Relaxed crystal structures

Sc2TlN (P63/mmc), relaxed in r2SCAN:
{"group": "P6_3/mmc", "cell": {"a": 3.29, "c": 14.737}, "sites": [["Sc", "4f", "1/3", "2/3", 0.5808], ["Tl", "2c", "1/3", "2/3", 0.25], ["N", "2a", 0, 0, 0]]}

ScTaN2 (P63/mmc), relaxed in r2SCAN:
{"group": "P6_3/mmc", "cell": {"a": 3.058, "c": 10.591}, "sites": [["Sc", "2a", 0, 0, 0], ["Ta", "2c", "1/3", "2/3", 0.25], ["N", "4f", "1/3", "2/3", 0.6241]]}

Sc2AlN (P63/mmc), relaxed in r2SCAN:
{"group": "P6_3/mmc", "cell": {"a": 3.206, "c": 14.489}, "sites": [["Sc", "4f", "1/3", "2/3", 0.5848], ["Al", "2c", "1/3", "2/3", 0.25], ["N", "2a", 0, 0, 0]]}

Sc2NS (P63/mmc), relaxed in r2SCAN:
{"group": "P6_3/mmc", "cell": {"a": 3.361, "c": 11.734}, "sites": [["Sc", "4f", "1/3", "2/3", 0.6012], ["S", "2c", "1/3", "2/3", 0.25], ["N", "2a", 0, 0, 0]]}

Sc2CCl (P63/mmc), relaxed in r2SCAN:
{"group": "P6_3/mmc", "cell": {"a": 3.41, "c": 12.52}, "sites": [["Sc", "4f", "1/3", "2/3", 0.5916], ["Cl", "2c", "1/3", "2/3", 0.25], ["C", "2a", 0, 0, 0]]}

Sc2NSe (P63/mmc), relaxed in r2SCAN:
{"group": "P6_3/mmc", "cell": {"a": 3.421, "c": 12.131}, "sites": [["Sc", "4f", "1/3", "2/3", 0.5964], ["Se", "2c", "1/3", "2/3", 0.25], ["N", "2a", 0, 0, 0]]}
